Relaxed surfaces of Ti8ON7 (Fm-3m)

Miller indices refer to the conventional cell with roughly a = 8.5 Å. A slab's termination, or an adsorbate's site, needn't be the most stable one. Unless it was free, the lattice is the bulk crystal's, which may come from another functional.

A (100) slab (14 N, 2 O and 16 Ti atoms), relaxed in RPBE with the first 16 atoms held:
32
Lattice="6.0602 0 0 0 6.0602 0 0 0 21.222" pbc="T T F"
N 1.501 1.501 6.145
N 4.56 1.501 6.145
N 1.501 4.56 6.145
N 4.56 4.56 6.145
Ti 0 0 6.29
Ti 3.03 0 6.331
Ti 0 3.03 6.331
Ti 3.03 3.03 6.305
O 0 0 8.337
N 3.03 0 8.337
Ti 1.582 1.582 8.337
Ti 4.479 1.582 8.337
N 0 3.03 8.337
N 3.03 3.03 8.337
Ti 1.582 4.479 8.337
Ti 4.479 4.479 8.337
Ti 3.03 0 10.447
Ti 0 3.03 10.447
Ti 3.03 3.03 10.426
N 1.514 1.514 10.481
N 4.546 1.514 10.481
N 1.514 4.546 10.481
N 4.546 4.546 10.481
Ti 0 0 10.635
Ti 1.44 1.44 12.502
Ti 4.62 1.44 12.502
Ti 1.44 4.62 12.502
Ti 4.62 4.62 12.502
O 3.03 3.03 12.614
N 3.03 0 12.679
N 0 3.03 12.679
N 0 0 12.806

A (100) slab (14 N, 2 O and 16 Ti atoms), relaxed in RPBE with the first 16 atoms held:
32
Lattice="6.0602 0 0 0 6.0602 0 0 0 21.222" pbc="T T F"
N 0 0 5.953
N 3.03 0 6.04
N 0 3.03 6.04
O 3.03 3.03 6.106
Ti 1.441 1.441 6.228
Ti 4.619 1.441 6.228
Ti 1.441 4.619 6.228
Ti 4.619 4.619 6.228
Ti 0 0 8.148
Ti 3.03 0 8.243
N 1.515 1.515 8.243
N 4.545 1.515 8.243
Ti 0 3.03 8.243
N 1.515 4.545 8.243
N 4.545 4.545 8.243
Ti 3.03 3.03 8.337
O 0 0 10.419
N 3.03 0 10.396
Ti 1.582 1.582 10.376
Ti 4.479 1.582 10.376
N 0 3.03 10.396
N 3.03 3.03 10.391
Ti 1.582 4.479 10.376
Ti 4.479 4.479 10.376
Ti 0 0 12.446
Ti 3.03 0 12.396
Ti 0 3.03 12.396
Ti 3.03 3.03 12.42
N 1.501 1.501 12.58
N 4.559 1.501 12.58
N 1.501 4.559 12.58
N 4.559 4.559 12.58

A (100) slab with N added as an adsorbate (15 N, 2 O and 16 Ti atoms), relaxed in RPBE with the first 16 atoms held:
33
Lattice="6.0602 0 0 0 6.0602 0 0 0 21.222" pbc="T T F"
N 0 0 5.953
N 3.03 0 6.04
N 0 3.03 6.04
O 3.03 3.03 6.106
Ti 1.441 1.441 6.228
Ti 4.619 1.441 6.228
Ti 1.441 4.619 6.228
Ti 4.619 4.619 6.228
Ti 0 0 8.148
Ti 3.03 0 8.243
N 1.515 1.515 8.243
N 4.545 1.515 8.243
Ti 0 3.03 8.243
N 1.515 4.545 8.243
N 4.545 4.545 8.243
Ti 3.03 3.03 8.337
N 3.03 0 10.421
Ti 1.586 1.577 10.373
Ti 4.465 1.58 10.36
N 0.001 3.032 10.383
N 3.036 3.045 10.385
Ti 1.589 4.498 10.375
Ti 4.485 4.517 10.351
O 0.004 6.052 10.437
Ti 0.048 2.957 12.363
Ti 2.985 2.98 12.392
Ti 3.062 0.028 12.512
N 4.569 1.578 12.466
Ti 6.045 0.004 12.574
N 1.509 1.484 12.613
N 4.553 4.448 12.612
N 1.5 4.541 12.57
N 4.568 5.318 13.715

A (100) slab with N added as an adsorbate (15 N, 2 O and 16 Ti atoms), relaxed in RPBE with the first 16 atoms held:
33
Lattice="6.0602 0 0 0 6.0602 0 0 0 21.222" pbc="T T F"
N 0 0 5.953
N 3.03 0 6.04
N 0 3.03 6.04
O 3.03 3.03 6.106
Ti 1.441 1.441 6.228
Ti 4.619 1.441 6.228
Ti 1.441 4.619 6.228
Ti 4.619 4.619 6.228
Ti 0 0 8.148
Ti 3.03 0 8.243
N 1.515 1.515 8.243
N 4.545 1.515 8.243
Ti 0 3.03 8.243
N 1.515 4.545 8.243
N 4.545 4.545 8.243
Ti 3.03 3.03 8.337
O 0.013 0 10.314
Ti 1.583 1.515 10.381
Ti 4.49 1.533 10.367
N 0.022 3.03 10.394
N 3.032 3.03 10.41
Ti 1.583 4.545 10.381
Ti 4.49 4.527 10.367
N 3.024 0 10.453
N 4.578 1.588 12.399
Ti 0.108 3.03 12.368
Ti 3.064 3.03 12.409
N 4.578 4.472 12.399
N 1.511 1.538 12.64
N 1.511 4.522 12.64
Ti 2.977 0 12.83
Ti 5.624 0 13.201
N 4.205 0 14.308

A (100) slab with N added as an adsorbate (15 N, 2 O and 16 Ti atoms), relaxed in RPBE with the first 16 atoms held:
33
Lattice="6.0602 0 0 0 6.0602 0 0 0 21.222" pbc="T T F"
N 1.501 1.501 6.145
N 4.56 1.501 6.145
N 1.501 4.56 6.145
N 4.56 4.56 6.145
Ti 0 0 6.29
Ti 3.03 0 6.331
Ti 0 3.03 6.331
Ti 3.03 3.03 6.305
O 0 0 8.337
N 3.03 0 8.337
Ti 1.582 1.582 8.337
Ti 4.479 1.582 8.337
N 0 3.03 8.337
N 3.03 3.03 8.337
Ti 1.582 4.479 8.337
Ti 4.479 4.479 8.337
Ti 3.03 0.029 10.422
Ti 3.03 3.037 10.43
N 1.513 1.515 10.514
N 4.547 1.515 10.514
Ti 0 3.024 10.463
N 1.516 4.558 10.467
N 4.545 4.558 10.467
Ti 0 6.058 10.621
O 3.03 3.149 12.509
Ti 1.411 4.564 12.477
Ti 4.649 4.564 12.477
Ti 1.474 1.463 12.621
Ti 4.587 1.463 12.621
N 0 3.003 12.692
N 0 0.003 12.786
N 3.03 5.931 12.799
N 3.03 0.866 13.788

A (100) slab with N added as an adsorbate (15 N, 2 O and 16 Ti atoms), relaxed in RPBE with the first 16 atoms held:
33
Lattice="6.0602 0 0 0 6.0602 0 0 0 21.222" pbc="T T F"
N 0 0 5.953
N 3.03 0 6.04
N 0 3.03 6.04
O 3.03 3.03 6.106
Ti 1.441 1.441 6.228
Ti 4.619 1.441 6.228
Ti 1.441 4.619 6.228
Ti 4.619 4.619 6.228
Ti 0 0 8.148
Ti 3.03 0 8.243
N 1.515 1.515 8.243
N 4.545 1.515 8.243
Ti 0 3.03 8.243
N 1.515 4.545 8.243
N 4.545 4.545 8.243
Ti 3.03 3.03 8.337
O 0 0 10.287
N 3.03 0 10.419
Ti 1.553 1.553 10.384
Ti 4.507 1.553 10.384
N 0 3.03 10.419
N 3.03 3.03 10.421
Ti 1.553 4.507 10.384
Ti 4.507 4.507 10.384
Ti 3.03 0 12.433
Ti 0 3.03 12.433
Ti 3.03 3.03 12.435
N 1.541 1.541 12.508
N 4.52 1.541 12.508
N 1.541 4.52 12.508
N 4.52 4.52 12.508
Ti 0 0 13.094
N 0 0 14.75

A (100) slab (21 N, 3 O and 24 Ti atoms), relaxed in r2SCAN with the first 16 atoms held:
48
Lattice="5.9981 0 0 0 5.9981 0 0 0 25.398" pbc="T T F"
Ti 2.999 2.999 11.591
Ti 2.999 0 11.686
N 1.5 1.5 11.686
N 4.499 1.5 11.686
Ti 0 2.999 11.686
N 1.5 4.499 11.686
N 4.499 4.499 11.686
Ti 0 0 11.781
N 0 0 13.807
N 2.999 0 13.807
Ti 1.433 1.433 13.807
Ti 4.566 1.433 13.807
N 0 2.999 13.807
O 2.999 2.999 13.807
Ti 1.433 4.566 13.807
Ti 4.566 4.566 13.807
N 1.486 1.486 7.396
N 4.512 1.486 7.396
N 1.486 4.512 7.396
N 4.512 4.512 7.396
Ti 0 0 7.528
Ti 2.999 0 7.568
Ti 0 2.999 7.568
Ti 2.999 2.999 7.557
O 0 0 9.545
N 2.999 0 9.555
Ti 1.56 1.56 9.571
Ti 4.438 1.56 9.571
N 0 2.999 9.555
N 2.999 2.999 9.56
Ti 1.56 4.438 9.571
Ti 4.438 4.438 9.571
Ti 0 0 15.848
Ti 2.999 0 15.916
N 1.497 1.497 15.927
N 4.501 1.497 15.927
Ti 0 2.999 15.916
N 1.497 4.501 15.927
N 4.501 4.501 15.927
Ti 2.999 2.999 16.022
Ti 1.569 1.569 17.924
Ti 4.429 1.569 17.924
Ti 1.569 4.429 17.924
Ti 4.429 4.429 17.924
O 0 0 18.026
N 2.999 0 18.109
N 0 2.999 18.109
N 2.999 2.999 18.188

A (511) slab (49 N, 7 O and 56 Ti atoms), relaxed in r2SCAN with the first 44 atoms held:
112
Lattice="5.9981 0 0 -2.9991 15.5835 0 0 0 27.7598" pbc="T T F"
Ti 2.999 8.106 11.748
Ti 1.433 0.224 11.821
Ti 4.566 0.224 11.821
Ti 0 8.08 11.839
N 0 1.732 12.247
O 2.999 1.732 12.247
N -1.5 9.523 12.247
N 1.5 9.523 12.247
Ti 1.433 3.239 12.674
Ti 4.566 3.239 12.674
Ti 0 10.94 12.747
Ti 2.999 10.966 12.656
N 0 4.617 13.064
N 2.999 4.617 13.064
N -1.5 12.409 13.064
N 1.5 12.409 13.064
Ti 2.999 13.878 13.381
Ti 1.433 5.996 13.454
Ti 4.566 5.996 13.454
Ti 0 13.852 13.472
N 0 7.503 13.88
O 2.999 7.503 13.88
N -1.5 15.295 13.88
N 1.5 15.295 13.88
Ti 0 1.154 14.288
Ti -1.433 9.011 14.306
Ti 1.433 9.011 14.306
Ti 2.999 1.129 14.379
N 1.5 2.597 14.696
N 4.499 2.597 14.696
N 0 10.389 14.696
N 2.999 10.389 14.696
Ti 0 4.066 15.013
Ti 2.999 4.04 15.104
Ti -1.433 11.767 15.086
Ti 1.433 11.767 15.086
N 1.5 5.483 15.512
N 4.499 5.483 15.512
N 0 13.275 15.512
O 2.999 13.275 15.512
Ti 0 6.926 15.92
Ti -1.433 14.782 15.939
Ti 1.433 14.782 15.939
Ti 2.999 6.9 16.012
N 2.999 0.246 7.569
O 0 0.292 7.562
Ti 1.546 1.466 7.917
Ti 4.453 1.466 7.917
N 2.999 2.987 8.125
N 0 3.029 8.159
Ti 1.55 4.303 8.719
Ti 4.448 4.303 8.719
N 2.999 5.811 8.917
O 0 5.806 9.001
Ti 0 15.13 9.389
Ti 2.999 15.14 9.41
Ti 1.568 7.252 9.529
Ti 4.43 7.252 9.529
N 0 8.671 9.739
N 2.999 8.694 9.667
N 1.502 0.887 9.836
N 4.496 0.887 9.836
Ti 2.999 2.362 10.197
Ti 0 2.35 10.254
Ti -1.563 9.991 10.3
Ti 1.563 9.991 10.3
N 1.499 3.787 10.635
N 4.499 3.787 10.635
O 0 11.49 10.643
N 2.999 11.514 10.554
Ti 2.999 5.219 11.049
Ti -1.546 12.959 11.029
Ti 1.546 12.959 11.029
Ti 0 5.197 11.109
N 1.494 6.646 11.439
N 4.504 6.646 11.439
N 0 14.402 11.42
N 2.999 14.384 11.39
N 0 0.563 16.33
N 2.999 0.564 16.331
N -1.503 8.382 16.339
N 1.503 8.382 16.339
Ti 1.564 1.94 16.698
Ti 4.434 1.94 16.698
Ti 0 9.875 16.734
Ti 2.999 9.884 16.725
O 0 3.409 17.138
N 2.999 3.428 17.135
N -1.516 11.28 17.193
N 1.516 11.28 17.193
Ti 0 12.736 17.437
Ti 1.558 4.915 17.52
Ti 4.44 4.915 17.52
Ti 2.999 12.718 17.457
N 0 6.316 17.952
N 2.999 6.354 17.965
N -1.513 14.111 17.999
N 1.513 14.111 17.999
Ti 0 0.001 18.238
Ti 0 15.578 18.253
Ti 1.493 7.668 18.409
Ti 4.505 7.668 18.409
N 1.486 1.403 18.807
N 4.512 1.403 18.807
Ti 2.999 2.862 19.038
Ti 0 2.874 19.075
N 1.483 4.188 19.582
N 4.515 4.188 19.582
Ti 0 5.783 19.9
Ti 2.999 5.787 19.88
N 1.491 6.953 20.205
N 4.507 6.953 20.205

A (511) slab (49 N, 7 O and 56 Ti atoms), relaxed in r2SCAN with the first 44 atoms held:
112
Lattice="5.9981 0 0 -2.9991 15.5835 0 0 0 26.1273" pbc="T T F"
N 1.5 6.637 11.005
N 4.499 6.637 11.005
N 0 14.429 11.005
N 2.999 14.429 11.005
Ti 2.999 8.106 11.322
Ti 1.433 0.224 11.395
Ti 4.566 0.224 11.395
Ti 0 8.08 11.413
N 0 1.732 11.821
O 2.999 1.732 11.821
N -1.5 9.523 11.821
N 1.5 9.523 11.821
Ti 1.433 3.239 12.247
Ti 4.566 3.239 12.247
Ti 2.999 10.966 12.229
Ti 0 10.94 12.32
N 0 4.617 12.637
N 2.999 4.617 12.637
N -1.5 12.409 12.637
N 1.5 12.409 12.637
Ti 1.433 5.996 13.027
Ti 4.566 5.996 13.027
Ti 0 13.852 13.045
Ti 2.999 13.878 12.954
N 0 7.503 13.454
O 2.999 7.503 13.454
N -1.5 15.295 13.454
N 1.5 15.295 13.454
Ti 0 1.154 13.862
Ti -1.433 9.011 13.88
Ti 1.433 9.011 13.88
Ti 2.999 1.129 13.953
N 1.5 2.597 14.27
N 4.499 2.597 14.27
N 0 10.389 14.27
N 2.999 10.389 14.27
Ti 0 4.066 14.587
Ti 2.999 4.04 14.678
Ti -1.433 11.767 14.66
Ti 1.433 11.767 14.66
N 1.5 5.483 15.086
N 4.499 5.483 15.086
N 0 13.275 15.086
O 2.999 13.275 15.086
Ti 4.544 1.808 7.499
Ti 2.995 9.611 7.481
N 3.091 3.001 7.745
N -0.065 3.04 7.76
N -1.572 10.802 7.768
N 1.569 10.805 7.769
Ti 1.589 4.192 8.262
Ti 0.005 12.055 8.264
Ti 4.474 4.402 8.375
Ti 2.997 12.213 8.363
O 0.006 5.796 8.55
N 2.974 5.759 8.5
N -1.477 13.566 8.524
N 1.473 13.552 8.532
Ti 1.535 7.157 9.065
Ti 4.457 7.188 9.072
Ti -0.021 14.894 9.053
Ti 3.015 14.937 9.061
N 4.512 0.854 9.273
N 2.988 8.63 9.272
N 1.519 0.825 9.387
N 0 8.602 9.361
Ti 2.957 2.246 9.683
Ti -1.503 9.973 9.726
Ti 1.501 9.976 9.733
Ti 0.067 2.253 9.757
N 1.507 3.726 10.203
N 4.493 3.728 10.221
O 0 11.519 10.196
N 2.998 11.532 10.211
Ti 2.987 5.18 10.623
Ti 1.552 13.042 10.644
Ti 0 5.158 10.669
Ti -1.551 13.031 10.665
Ti -0.005 6.928 15.444
Ti 2.995 6.9 15.533
Ti -1.447 14.783 15.477
Ti 1.445 14.776 15.486
N 0.001 0.583 15.9
N 3.003 0.605 15.895
N -1.495 8.387 15.892
N 1.495 8.373 15.874
Ti 1.515 2.014 16.306
Ti 4.493 2.011 16.302
Ti -0.057 9.888 16.262
Ti 3.063 9.876 16.302
O 0.001 3.494 16.64
N -1.506 11.306 16.731
N 3.008 3.462 16.822
N 1.502 11.239 16.801
Ti -0.021 12.755 17.026
Ti 1.534 5.032 17.053
Ti 4.463 5.051 17.058
Ti 3.035 12.804 17.107
N 1.537 14.137 17.549
N -0.011 6.31 17.581
N 3.013 6.333 17.619
N -1.514 14.114 17.586
Ti 1.527 7.679 17.728
Ti -0.002 0.068 17.816
Ti 4.428 7.804 17.793
Ti 0.008 15.473 17.752
N 1.575 1.344 18.326
N 4.432 1.338 18.326
O 0.063 9.109 18.315
N 2.932 9.125 18.328
Ti 1.528 10.318 18.526
Ti 3.004 2.52 18.585
